Relaxed point defects in SrLaSbSe4 (Pnma)

Each is one defect in a periodic cell, named by the atoms that it adds and removes. Nearby atoms may have rearranged, and its site needn't be the most stable one. Unless it was free, the lattice is the bulk crystal's, which may come from another functional.

Se in place of one Sr atom (La12Sb12Se49Sr11, charge -4), loosely relaxed in r2SCAN+rVV10:
84
Lattice="12.0948 0 0 0 12.778 0 0 0 15.2621" pbc="T T T"
Se 9.962 1.068 0.035
Se 1.783 3.709 0.002
Se 2.024 7.455 0.207
Se 3.449 1.066 0.491
La 7.501 9.513 1.446
Se 5.48 3.392 1.549
La 7.498 5.392 1.45
Se 5.377 7.455 1.452
Se 5.48 11.514 1.547
La 7.251 1.064 1.574
Sb 11.28 3.154 1.699
Sb 11.443 7.465 1.676
Sb 11.277 11.777 1.701
Sr 3.214 5.311 2.299
Sr 3.214 9.595 2.3
Se 8.957 3.219 3.049
Se 8.961 11.689 3.047
Se 9.059 7.455 3.055
Se 0.065 1.068 3.247
Se 0.151 5.326 3.236
Se 0.151 9.593 3.235
Se 6.244 5.367 4.509
Se 6.242 9.549 4.508
Se 6.286 1.07 4.576
Se 2.987 3.193 4.616
Se 2.985 7.454 4.633
Se 2.986 11.715 4.617
Sr 9.353 1.064 5.329
Sr 9.298 5.319 5.352
Sr 9.297 9.585 5.354
Sb 5.239 3.194 5.993
Sb 5.325 7.452 6.009
Sb 5.238 11.709 5.992
La 1.451 1.065 6.082
La 1.431 5.319 6.146
La 1.429 9.589 6.147
Se 11.45 3.2 6.238
Se 11.435 7.454 6.198
Se 11.45 11.713 6.236
Se 8.144 3.194 7.544
Se 8.054 7.446 7.483
Se 8.144 11.695 7.551
Se 4 1.071 7.767
Se 3.966 5.326 7.816
Se 3.964 9.598 7.818
Se 0.68 1.063 9.01
Se 0.652 5.32 9.01
Se 0.647 9.58 9.015
La 10.645 7.446 9.085
La 10.719 3.199 9.179
La 10.72 11.707 9.177
Sb 6.826 1.072 9.305
Sb 6.773 5.286 9.303
Sb 6.774 9.63 9.311
Sr 2.765 3.213 9.972
Sr 2.749 7.454 9.968
Sr 2.76 11.696 9.976
Se 9.075 5.304 10.64
Se 9.082 9.599 10.641
Se 9.128 1.063 10.681
Se 5.853 3.167 10.829
Se 5.855 7.446 10.81
Se 5.852 11.737 10.826
Se 11.771 7.454 11.783
Se 11.928 3.161 12.085
Se 11.927 11.738 12.081
Se 3.131 1.066 12.196
Se 3.092 5.331 12.234
Se 3.095 9.574 12.23
Sr 8.85 7.452 12.927
Sr 8.916 3.188 13.035
Sr 8.921 11.718 13.037
Sb 0.63 5.324 13.434
Sb 0.64 9.585 13.442
Se 6.707 5.34 13.813
La 4.603 7.453 13.813
Se 6.709 9.57 13.814
Se 6.773 1.064 13.862
La 4.594 3.144 13.944
La 4.596 11.764 13.943
Sb 1.348 1.065 14.189
Se 10.082 5.337 15.105
Se 10.089 9.568 15.103
Se 1.798 11.195 15.259

Se in place of one Sr atom (La12Sb12Se49Sr11, charge +1, atomic moments summing to 0.7 μB), loosely relaxed in r2SCAN+rVV10:
84
Lattice="12.0948 0 0 0 12.778 0 0 0 15.2621" pbc="T T T"
Se 1.923 11.531 0.02
Se 1.898 3.227 0.133
Se 2.013 7.56 0.103
Se 5.319 3.191 1.41
Se 5.339 11.676 1.435
La 7.324 1.028 1.528
La 7.383 5.308 1.505
Se 5.335 7.441 1.459
La 7.416 9.592 1.507
Sb 11.252 11.627 1.523
Sb 11.142 3.376 1.556
Sb 11.361 7.479 1.72
Se 2.471 1.714 1.885
Sr 3.226 9.633 2.332
Sr 3.268 5.253 2.415
Se 0.431 1.168 2.991
Se 8.975 3.162 3.043
Se 9.005 7.437 3.009
Se 9.032 11.745 3.028
Se 0.159 5.348 3.169
Se 0.14 9.547 3.185
Se 6.247 1.083 4.51
Se 6.233 5.307 4.473
Se 6.238 9.591 4.462
Se 2.962 7.457 4.641
Se 2.982 11.714 4.633
Se 3.033 3.241 4.774
Sr 9.296 9.583 5.338
Sr 9.287 5.32 5.356
Sr 9.198 1.05 5.457
Sb 5.335 3.187 6.04
Sb 5.294 7.455 5.992
Sb 5.271 11.713 5.954
La 1.505 1.067 6.127
Se 11.467 11.759 6.132
Se 11.455 3.158 6.157
La 1.424 5.331 6.194
Se 11.436 7.46 6.206
La 1.439 9.595 6.173
Se 8.11 3.198 7.537
Se 8.066 7.427 7.521
Se 8.111 11.671 7.547
Se 4.086 1.072 7.811
Se 4.064 5.367 7.815
Se 4.058 9.553 7.799
Se 0.73 1.055 9.032
La 10.741 3.172 9.083
Se 0.698 5.3 9.072
La 10.707 7.425 9.089
Se 0.689 9.562 9.077
La 10.744 11.708 9.075
Sb 6.832 1.041 9.315
Sb 6.822 5.319 9.298
Sb 6.838 9.577 9.298
Sr 2.871 3.183 9.922
Sr 2.879 7.441 9.906
Sr 2.864 11.705 9.919
Se 9.182 1.046 10.624
Se 9.157 5.291 10.622
Se 9.19 9.576 10.634
Se 5.918 11.705 10.85
Se 5.916 3.163 10.858
Se 5.938 7.433 10.863
Se 11.86 7.368 12.049
Se 11.935 11.722 12.046
Se 11.904 3.181 12.057
Se 3.141 9.565 12.234
Se 3.083 1.045 12.28
Se 3.073 5.306 12.278
Sr 8.822 3.158 12.924
Sr 8.778 7.427 12.868
Sr 8.852 11.711 12.939
Sb 0.671 5.396 13.437
Sb 0.699 0.975 13.513
Sb 0.901 9.589 13.691
La 4.688 3.16 13.798
Se 6.704 5.311 13.839
La 4.651 7.446 13.809
La 4.665 11.693 13.827
Se 6.716 1.042 13.85
Se 6.75 9.552 13.851
Se 9.982 5.235 15.128
Se 10.031 1.024 15.159
Se 10.097 9.687 15.153

Se in place of one Sr atom (La12Sb12Se49Sr11, charge -3, atomic moments summing to 0.7 μB), relaxed in r2SCAN+rVV10:
84
Lattice="12.0948 0 0 0 12.778 0 0 0 15.2621" pbc="T T T"
Se 9.967 1.068 0.018
Se 2.021 7.453 0.186
Se 3.175 1.035 0.532
Se 5.378 7.449 1.445
La 7.478 9.535 1.446
Se 5.422 3.326 1.515
La 7.467 5.356 1.454
Se 5.439 11.561 1.515
La 7.268 1.056 1.568
Sb 11.272 3.154 1.719
Sb 11.418 7.464 1.672
Sb 11.273 11.787 1.723
Sr 3.218 5.311 2.313
Sr 3.225 9.589 2.314
Se 8.958 3.215 3.046
Se 9.037 7.451 3.034
Se 8.963 11.686 3.045
Se 0.15 5.322 3.235
Se 0.15 9.593 3.231
Se 0.041 1.072 3.276
Se 6.241 5.354 4.489
Se 6.241 9.559 4.488
Se 6.292 1.068 4.562
Se 2.98 3.194 4.625
Se 2.982 7.452 4.637
Se 2.982 11.712 4.618
Sr 9.349 1.063 5.347
Sr 9.297 5.325 5.353
Sr 9.297 9.576 5.352
Sb 5.243 3.188 5.982
Sb 5.325 7.452 5.99
Sb 5.24 11.711 5.982
La 1.45 1.06 6.088
Se 11.453 3.207 6.241
La 1.434 5.32 6.16
Se 11.437 7.454 6.218
La 1.432 9.589 6.156
Se 11.448 11.704 6.237
Se 8.066 7.446 7.5
Se 8.142 3.198 7.553
Se 8.139 11.692 7.555
Se 4.011 1.072 7.764
Se 3.994 5.333 7.815
Se 3.991 9.588 7.811
Se 0.687 1.067 9.018
Se 0.659 5.333 9.043
Se 0.657 9.576 9.037
La 10.66 7.453 9.108
La 10.722 3.195 9.169
La 10.722 11.714 9.166
Sb 6.831 1.072 9.304
Sb 6.792 5.299 9.313
Sb 6.791 9.623 9.315
Sr 2.791 3.214 9.945
Sr 2.795 7.457 9.948
Sr 2.786 11.7 9.943
Se 9.134 1.065 10.687
Se 9.106 5.308 10.658
Se 9.104 9.602 10.656
Se 5.866 3.17 10.834
Se 5.872 7.449 10.827
Se 5.861 11.736 10.83
Se 11.82 7.476 11.884
Se 11.938 3.16 12.1
Se 11.936 11.748 12.092
Se 3.113 1.067 12.187
Se 3.102 5.327 12.226
Se 3.105 9.582 12.221
Sr 8.905 3.193 13.036
Sr 8.843 7.454 12.952
Sr 8.91 11.715 13.039
Sb 0.684 5.312 13.464
Sb 0.687 9.601 13.451
Se 6.693 5.327 13.82
La 4.603 7.453 13.812
Se 6.699 9.575 13.815
Se 6.752 1.067 13.868
La 4.603 3.134 13.909
La 4.615 11.768 13.904
Sb 1.171 1.082 14.008
Se 10.072 5.338 15.116
Se 10.084 9.568 15.111
Se 1.875 3.66 15.257
Se 1.901 11.252 15.259

Se in place of one La atom (La11Sb12Se49Sr12, charge +1), loosely relaxed in r2SCAN+rVV10:
84
Lattice="12.0948 0 0 0 12.778 0 0 0 15.2621" pbc="T T T"
Se 2.022 3.206 0.145
Se 2.041 7.449 0.15
Se 2.008 11.684 0.146
Se 5.361 3.183 1.425
Se 5.357 7.449 1.418
Se 5.353 11.71 1.42
La 7.441 1.052 1.467
La 7.404 5.313 1.481
La 7.404 9.587 1.48
Sb 11.265 3.287 1.649
Sb 11.266 11.599 1.642
Sb 11.364 7.447 1.689
Sr 3.227 5.303 2.331
Sr 3.225 9.591 2.333
Sr 3.27 1.06 2.387
Se 8.968 3.19 3.024
Se 8.989 7.45 2.961
Se 8.971 11.701 3.025
Se 0.124 5.339 3.227
Se 0.127 9.56 3.226
Se 0.225 1.054 3.28
Se 6.098 1.058 4.401
Se 6.147 5.329 4.413
Se 6.136 9.578 4.406
Se 2.893 3.13 4.717
Se 2.891 7.445 4.657
Se 2.893 11.771 4.716
Sr 9.21 5.372 5.285
Sr 9.204 9.523 5.285
Sr 9.029 1.054 5.391
Se 0.873 1.059 5.766
Sb 5.247 7.447 5.942
Sb 5.22 3.184 6.003
Sb 5.217 11.711 5.999
Se 11.375 2.923 6.188
La 1.398 5.267 6.176
Se 11.42 7.453 6.206
La 1.403 9.632 6.178
Se 11.38 11.973 6.194
Se 8.234 3.331 7.467
Se 8.047 7.454 7.509
Se 8.237 11.569 7.47
Se 4.006 5.32 7.751
Se 4.003 9.579 7.754
Se 4.278 1.072 7.897
Se 0.802 1.063 8.775
Se 0.652 5.305 9.041
Se 0.649 9.593 9.043
La 10.686 7.447 9.105
La 10.743 3.125 9.184
La 10.741 11.776 9.189
Sb 6.704 1.053 9.287
Sb 6.854 5.32 9.273
Sb 6.859 9.561 9.272
Sr 2.843 3.173 9.881
Sr 2.832 7.453 9.902
Sr 2.847 11.733 9.875
Se 9.153 5.314 10.647
Se 9.155 9.584 10.65
Se 9.23 1.063 10.694
Se 5.915 3.154 10.813
Se 5.907 7.446 10.817
Se 5.908 11.741 10.813
Se 11.995 3.181 12.062
Se 11.921 7.444 12.078
Se 11.982 11.714 12.074
Se 3.124 5.324 12.227
Se 3.122 9.582 12.226
Se 3.093 1.062 12.252
Sr 8.846 7.45 12.912
Sr 8.899 3.158 12.965
Sr 8.896 11.746 12.965
Sb 0.785 1.062 13.632
Sb 0.82 5.312 13.579
Sb 0.82 9.586 13.58
Se 6.724 1.063 13.837
La 4.65 3.185 13.785
Se 6.747 5.317 13.831
La 4.659 7.453 13.782
Se 6.745 9.589 13.829
La 4.647 11.723 13.782
Se 10.078 1.066 15.157
Se 10.098 5.206 15.189
Se 10.097 9.693 15.188

Se in place of one La atom (La11Sb12Se49Sr12, charge -1), loosely relaxed in r2SCAN+rVV10:
84
Lattice="12.0948 0 0 0 12.778 0 0 0 15.2621" pbc="T T T"
Se 2.03 3.189 0.109
Se 2.008 7.419 0.103
Se 2.022 11.716 0.123
Se 5.368 3.208 1.404
La 7.434 5.341 1.442
Se 5.351 7.47 1.401
Se 5.342 11.724 1.43
La 7.417 1.069 1.469
La 7.428 9.606 1.456
Sb 11.302 7.467 1.64
Sb 11.332 3.135 1.659
Sb 11.343 11.804 1.673
Sr 3.218 5.33 2.321
Sr 3.184 9.597 2.3
Sr 3.191 1.102 2.363
Se 8.982 3.214 2.962
Se 8.984 7.472 2.993
Se 9 11.739 2.998
Se 0.112 1.084 3.217
Se 0.139 5.32 3.164
Se 0.134 9.656 3.205
Se 6.246 1.082 4.428
Se 6.228 5.352 4.407
Se 6.244 9.587 4.42
Se 2.908 3.201 4.588
Se 2.923 7.496 4.636
Se 2.986 11.764 4.627
Sr 9.362 1.135 5.314
Sr 9.311 5.338 5.32
Sr 9.328 9.603 5.306
Sb 5.168 3.251 5.87
Sb 5.258 7.455 5.943
Sb 5.331 11.729 5.908
La 1.361 5.248 6.127
Se 11.385 3.237 6.227
Se 11.462 7.513 6.208
La 1.43 9.721 6.215
Se 11.457 11.862 6.257
Se 1.71 0.194 6.935
Se 8.154 11.688 7.449
Se 8.038 3.218 7.548
Se 8.081 7.392 7.503
Se 4.03 5.34 7.734
Se 4.064 1.086 7.78
Se 4.062 9.538 7.776
La 10.68 3.228 9.038
Se 0.725 1.034 9.093
Se 0.685 5.33 9.056
La 10.703 7.45 9.096
Se 0.666 9.584 9.105
La 10.66 11.68 9.129
Sb 6.837 5.33 9.22
Sb 6.809 1.108 9.28
Sb 6.785 9.585 9.299
Sr 2.881 11.682 9.83
Sr 2.849 3.209 9.874
Sr 2.826 7.459 9.904
Se 9.143 1.077 10.619
Se 9.14 5.326 10.624
Se 9.129 9.568 10.646
Se 5.887 3.164 10.806
Se 5.873 7.478 10.809
Se 5.909 11.704 10.826
Se 11.943 3.148 12.01
Se 11.926 7.45 12.066
Se 11.88 11.716 12.095
Se 3.077 1.048 12.226
Se 3.094 5.317 12.227
Se 3.065 9.598 12.248
Sr 8.871 3.205 12.951
Sr 8.851 7.458 12.958
Sr 8.835 11.708 12.97
Sb 0.764 1.06 13.596
Sb 0.762 5.32 13.578
Sb 0.73 9.587 13.601
Se 6.702 1.069 13.817
La 4.629 3.182 13.77
Se 6.694 5.319 13.801
La 4.631 7.459 13.757
Se 6.686 9.59 13.819
La 4.628 11.722 13.783
Se 10.019 1.099 15.095
Se 10.052 5.4 15.092
Se 10.022 9.547 15.095

Se in place of one La atom (La11Sb12Se49Sr12, charge -3), relaxed in r2SCAN+rVV10:
84
Lattice="12.0948 0 0 0 12.778 0 0 0 15.2621" pbc="T T T"
Se 2.042 3.157 0.123
Se 2.046 11.774 0.114
Se 2.074 7.422 0.172
Se 5.375 3.2 1.407
Se 5.382 7.471 1.414
La 7.445 9.592 1.437
Se 5.357 11.725 1.393
La 7.43 1.061 1.453
La 7.451 5.329 1.453
Sb 11.346 7.458 1.594
Sb 11.336 3.112 1.665
Sb 11.335 11.781 1.657
Sr 3.231 9.593 2.327
Sr 3.203 1.108 2.383
Sr 3.266 5.335 2.381
Se 9.021 7.438 2.948
Se 8.99 3.19 2.976
Se 8.983 11.708 2.953
Se 0.164 5.304 3.14
Se 0.174 9.642 3.125
Se 0.101 1.044 3.228
Se 6.256 1.07 4.422
Se 6.228 5.394 4.378
Se 6.148 9.616 4.386
Se 2.934 3.189 4.638
Se 2.978 11.766 4.575
Se 2.88 7.513 4.657
Sr 9.374 1.065 5.335
Sr 9.282 5.316 5.345
Sr 9.103 9.431 5.315
Sb 5.226 3.239 5.917
Sb 5.234 7.48 5.931
Sb 5.259 11.775 5.939
La 1.344 5.248 6.133
Se 11.367 3.232 6.215
Se 11.438 7.475 6.159
La 1.283 9.876 6.189
Se 10.946 11.459 6.225
Se 1.764 0.073 6.875
Se 8.059 7.431 7.489
Se 8.064 3.119 7.562
Se 7.907 11.859 7.627
Se 4.029 5.33 7.739
Se 4.069 9.526 7.765
Se 4.51 1.226 7.937
Se 0.748 1.014 8.975
La 10.694 7.463 9.041
La 10.72 3.185 9.063
Se 0.689 5.338 9.064
Se 0.666 9.582 9.114
La 10.667 11.714 9.115
Sb 6.828 1.163 9.235
Sb 6.774 5.343 9.336
Sb 6.745 9.673 9.309
Sr 2.92 11.741 9.681
Sr 2.88 3.21 9.861
Sr 2.826 7.469 9.885
Se 9.156 5.344 10.612
Se 9.134 9.573 10.624
Se 9.392 1.084 10.729
Se 5.864 7.463 10.841
Se 5.882 3.327 10.91
Se 5.874 11.69 10.861
Se 11.98 3.226 12.043
Se 11.927 7.457 12.072
Se 11.915 11.67 12.119
Se 3.085 1.067 12.201
Se 3.08 5.339 12.241
Se 3.07 9.6 12.229
Sr 8.87 3.206 12.911
Sr 8.848 7.462 12.935
Sr 8.85 11.73 12.92
Sb 0.789 1.063 13.599
Sb 0.763 5.325 13.587
Sb 0.752 9.592 13.583
La 4.628 11.727 13.746
Se 6.702 1.08 13.802
La 4.636 3.213 13.768
Se 6.707 5.347 13.839
La 4.629 7.465 13.777
Se 6.692 9.593 13.814
Se 10.019 1.107 15.081
Se 10.043 5.367 15.08
Se 10.013 9.526 15.073

Se in place of one La atom (La11Sb12Se49Sr12, charge -2, atomic moments summing to 0.6 μB), loosely relaxed in r2SCAN+rVV10:
84
Lattice="12.0948 0 0 0 12.778 0 0 0 15.2621" pbc="T T T"
Se 2.036 3.162 0.112
Se 2.043 7.424 0.148
Se 2.036 11.758 0.117
Se 5.372 3.205 1.405
La 7.447 5.336 1.448
Se 5.372 7.471 1.412
La 7.443 9.596 1.446
Se 5.355 11.723 1.404
La 7.426 1.069 1.457
Sb 11.332 7.462 1.62
Sb 11.334 3.123 1.661
Sb 11.34 11.791 1.671
Sr 3.211 9.594 2.316
Sr 3.197 1.104 2.371
Sr 3.248 5.334 2.358
Se 8.988 3.205 2.973
Se 9.006 7.459 2.976
Se 8.988 11.725 2.973
Se 0.105 1.066 3.227
Se 0.155 5.316 3.155
Se 0.159 9.645 3.168
Se 6.252 1.074 4.417
Se 6.226 5.366 4.397
Se 6.204 9.593 4.399
Se 2.917 3.194 4.616
Se 2.972 11.769 4.603
Se 2.905 7.505 4.654
Sr 9.371 1.104 5.32
Sr 9.291 5.342 5.336
Sr 9.23 9.54 5.319
Sb 5.197 3.242 5.891
Sb 5.255 7.466 5.945
Sb 5.302 11.742 5.906
La 1.351 5.249 6.136
Se 11.363 3.246 6.219
Se 11.464 7.503 6.177
La 1.368 9.788 6.208
Se 11.188 11.643 6.238
Se 1.74 0.175 6.897
Se 8.038 3.124 7.546
Se 8.083 7.455 7.475
Se 7.991 11.785 7.56
Se 4.026 5.332 7.737
Se 4.059 9.537 7.766
Se 4.336 1.119 7.886
Se 0.742 1.026 9.031
La 10.686 3.206 9.048
Se 0.684 5.332 9.068
La 10.697 7.451 9.058
Se 0.66 9.585 9.111
La 10.651 11.703 9.133
Sb 6.802 1.115 9.205
Sb 6.783 5.328 9.306
Sb 6.759 9.632 9.306
Sr 2.896 11.704 9.774
Sr 2.865 3.212 9.867
Sr 2.819 7.463 9.898
Se 9.143 5.338 10.614
Se 9.127 9.563 10.63
Se 9.267 1.084 10.67
Se 5.861 7.45 10.827
Se 5.89 11.689 10.848
Se 5.886 3.26 10.852
Se 11.964 3.196 12.024
Se 11.927 7.453 12.066
Se 11.903 11.686 12.101
Se 3.086 1.065 12.211
Se 3.082 5.328 12.236
Se 3.068 9.593 12.241
Sr 8.87 3.203 12.923
Sr 8.855 7.459 12.95
Sr 8.844 11.724 12.934
Sb 0.782 1.064 13.602
Sb 0.757 5.32 13.582
Sb 0.738 9.589 13.59
Se 6.702 1.076 13.806
La 4.637 3.204 13.768
Se 6.705 5.335 13.821
La 4.627 7.457 13.776
Se 6.688 9.589 13.816
La 4.628 11.724 13.757
Se 10.025 1.103 15.088
Se 10.049 5.379 15.088
Se 10.019 9.543 15.081

Sr in place of one Se atom (La12Sb12Se47Sr13, charge +2), loosely relaxed in r2SCAN+rVV10:
84
Lattice="12.0948 0 0 0 12.778 0 0 0 15.2621" pbc="T T T"
Se 1.983 3.359 0.096
Se 1.983 7.462 0.112
Se 1.962 11.571 0.1
La 7.62 1.073 1.176
Se 5.36 3.007 1.546
La 7.38 5.319 1.531
Se 5.329 7.451 1.485
La 7.381 9.612 1.534
Se 5.357 11.895 1.51
Sb 11.254 7.474 1.622
Sb 11.261 3.289 1.681
Sb 11.25 11.702 1.686
Sr 2.653 1.078 1.924
Sr 3.191 5.273 2.347
Sr 3.175 9.603 2.292
Se 8.892 3.147 3.006
Se 8.965 7.457 2.995
Se 8.868 11.813 3.035
Se 0.095 5.33 3.201
Se 0.081 9.605 3.195
Se 12.066 1.089 3.263
Sr 5.247 1.007 4.079
Se 6.277 9.497 4.486
Se 2.976 11.774 4.535
Se 3.096 3.123 4.648
Se 6.293 5.317 4.559
Se 2.99 7.463 4.603
Sr 9.455 1.128 5.335
Sr 9.382 5.335 5.313
Sr 9.331 9.573 5.309
Sb 5.277 7.312 6.038
La 1.502 1.078 6.149
La 1.418 9.624 6.076
Se 11.518 3.211 6.217
La 1.489 5.327 6.163
Se 11.485 7.463 6.188
Sb 5.493 11.35 6.215
Se 11.434 11.735 6.228
Sb 5.773 3.25 6.255
Se 8.006 11.637 7.428
Se 8.224 3.163 7.503
Se 8.119 7.445 7.526
Se 4.092 9.783 7.721
Se 4.162 1.012 7.755
Se 3.907 5.728 7.884
Se 0.772 9.601 8.998
Se 0.749 1.063 9.055
La 10.769 3.172 9.124
Se 0.688 5.298 9.074
La 10.751 7.438 9.079
La 10.774 11.722 9.12
Sb 6.844 5.344 9.289
Sb 6.79 1.034 9.364
Sb 6.907 9.475 9.367
Sr 2.94 3.211 9.839
Sr 2.887 11.764 9.94
Sr 2.707 7.455 10.092
Se 9.189 1.036 10.623
Se 9.159 5.346 10.625
Se 9.217 9.561 10.65
Se 5.933 3.205 10.838
Se 5.931 7.417 10.876
Se 5.942 11.669 10.865
Se 11.922 7.456 12.029
Se 11.943 11.713 12.034
Se 11.92 3.191 12.058
Se 3.112 1.096 12.247
Se 3.096 5.304 12.279
Se 3.1 9.604 12.294
Sr 8.843 3.212 12.883
Sr 8.853 11.695 12.908
Sr 8.837 7.446 12.981
Sb 0.705 1.064 13.471
Sb 0.754 5.356 13.585
Sb 0.76 9.531 13.602
Se 6.704 1.071 13.694
La 4.625 3.189 13.822
La 4.624 7.449 13.84
La 4.625 11.736 13.808
Se 6.681 5.297 13.901
Se 6.674 9.607 13.901
Se 10.131 1.055 14.971
Se 10.002 5.334 15.167
Se 10.005 9.592 15.172

Sr in place of one Se atom (La12Sb12Se47Sr13, charge +4), loosely relaxed in r2SCAN+rVV10:
84
Lattice="12.0948 0 0 0 12.778 0 0 0 15.2621" pbc="T T T"
Se 1.923 3.345 0.114
Se 1.967 7.455 0.11
Se 1.926 11.567 0.114
La 7.613 1.058 1.196
La 7.394 5.309 1.496
Se 5.333 7.453 1.485
La 7.394 9.598 1.493
Se 5.356 3.009 1.597
Sb 11.248 7.463 1.611
Se 5.357 11.893 1.602
Sb 11.265 3.255 1.678
Sb 11.264 11.668 1.681
Sr 2.682 1.068 1.92
Sr 3.151 5.311 2.289
Sr 3.147 9.595 2.285
Se 8.85 3.13 3.033
Se 8.953 7.455 2.974
Se 8.855 11.774 3.037
Se 0.076 5.326 3.197
Se 0.077 9.592 3.199
Se 12.08 1.066 3.259
Sr 5.23 1.073 4.244
Se 2.984 3.12 4.536
Se 6.274 5.464 4.514
Se 6.28 9.446 4.518
Se 2.994 11.786 4.54
Se 3.016 7.457 4.656
Sr 9.549 1.063 5.245
Sr 9.368 5.35 5.295
Sr 9.372 9.555 5.296
Sb 5.374 7.452 5.971
La 1.481 1.064 6.143
La 1.426 5.277 6.059
La 1.424 9.633 6.063
Se 11.438 3.196 6.249
Se 11.506 7.456 6.169
Se 11.441 11.717 6.247
Sb 5.483 3.55 6.269
Sb 5.484 11.359 6.255
Se 7.985 3.24 7.395
Se 7.997 11.662 7.398
Se 8.15 7.446 7.521
Se 4.205 1.076 7.649
Se 4.074 5.087 7.756
Se 4.072 9.833 7.752
Se 0.754 1.066 9.042
Se 0.814 5.316 8.992
Se 0.811 9.589 8.994
La 10.79 3.201 9.134
La 10.784 7.45 9.06
La 10.789 11.709 9.132
Sb 6.792 1.066 9.366
Sb 6.915 5.387 9.376
Sb 6.913 9.527 9.376
Sr 2.872 3.143 9.996
Sr 2.868 11.77 9.998
Sr 2.702 7.456 10.167
Se 9.202 1.066 10.577
Se 9.221 9.553 10.648
Se 9.221 5.356 10.651
Se 5.871 7.453 10.839
Se 5.944 3.217 10.866
Se 5.946 11.686 10.867
Se 11.952 3.191 12.025
Se 11.959 7.454 12.001
Se 11.953 11.713 12.024
Se 3.129 1.067 12.314
Se 3.111 5.299 12.312
Se 3.11 9.613 12.313
Sr 8.859 3.199 12.901
Sr 8.858 11.713 12.899
Sr 8.881 7.456 13.004
Sb 0.689 1.06 13.487
Sb 0.753 5.361 13.597
Sb 0.754 9.539 13.6
Se 6.702 1.068 13.713
La 4.637 7.456 13.85
La 4.635 3.186 13.861
Se 6.692 5.301 13.883
Se 6.69 9.611 13.88
La 4.635 11.727 13.864
Se 10.138 1.067 14.981
Se 10.029 5.318 15.161
Se 10.027 9.591 15.159

Sr in place of one Se atom (La12Sb12Se47Sr13, charge -2), loosely relaxed in r2SCAN+rVV10:
84
Lattice="12.0948 0 0 0 12.778 0 0 0 15.2621" pbc="T T T"
Se 2.04 3.203 0.199
Se 2.096 7.447 0.184
Se 2.11 11.729 0.158
La 7.436 5.347 1.445
Se 5.37 7.451 1.404
La 7.488 9.563 1.435
La 7.446 1.092 1.504
Se 5.364 3.21 1.461
Se 5.411 11.716 1.54
Sb 11.278 11.682 1.457
Sb 11.295 3.286 1.562
Sb 11.409 7.441 1.624
Sr 3.236 1.091 2.399
Sr 3.222 9.598 2.356
Sr 3.303 5.299 2.451
Se 9.085 7.431 2.903
Se 9.075 11.718 2.916
Se 0.069 1.12 2.982
Se 9.011 3.251 2.968
Se 0.128 9.563 3.135
Se 0.198 5.327 3.155
Se 6.343 9.171 4.239
Se 6.162 5.395 4.369
Se 6.184 1.384 4.5
Se 2.732 11.757 4.6
Se 2.923 7.479 4.694
Se 2.952 3.108 4.87
Sr 9.37 9.524 5.209
Sr 9.15 1.144 5.31
Sr 9.192 5.419 5.311
Sb 6.742 11.543 5.392
La 0.983 1.121 5.772
Sb 5.35 7.312 5.891
Se 11.276 3.311 6.187
La 1.419 5.299 6.188
Se 11.454 7.458 6.195
La 1.382 9.652 6.2
Se 11.236 11.697 6.211
Sb 5.443 3.164 6.552
Sr 4.37 12.659 6.865
Se 8.1 3.414 7.397
Se 8.074 7.436 7.495
Se 8.06 11.526 7.75
Se 4.029 5.332 7.884
Se 3.9 9.866 7.97
Se 0.962 1.04 8.763
La 10.684 3.133 9.148
Se 0.65 5.322 9.069
La 10.658 7.456 9.081
Se 0.595 9.578 9.099
La 10.691 11.766 9.182
Sb 5.595 1.355 9.267
Sb 6.857 5.483 9.271
Sb 6.692 9.718 9.432
Sr 2.825 7.505 9.938
Sr 2.783 3.235 10.038
Sr 2.683 11.673 10.243
Se 9.272 1.09 10.618
Se 9.175 5.329 10.646
Se 9.133 9.566 10.659
Se 5.828 3.349 10.896
Se 5.862 7.416 10.909
Se 5.874 11.636 11.026
Se 11.988 3.199 12.088
Se 11.941 7.459 12.099
Se 11.993 11.703 12.123
Se 3.058 5.351 12.301
Se 3.099 9.53 12.349
Se 3.094 1.086 12.36
Sr 8.866 3.144 12.892
Sr 8.847 7.451 12.935
Sr 8.809 11.766 12.852
Sb 0.755 5.336 13.624
Sb 0.786 1.066 13.692
Sb 0.783 9.547 13.662
La 4.615 3.214 13.843
Se 6.716 5.281 13.808
La 4.668 7.423 13.809
Se 6.696 1.093 13.878
Se 6.734 9.555 13.856
La 4.687 11.69 13.855
Se 9.995 5.328 15.048
Se 10.058 9.616 15.048
Se 10.022 1.058 15.084
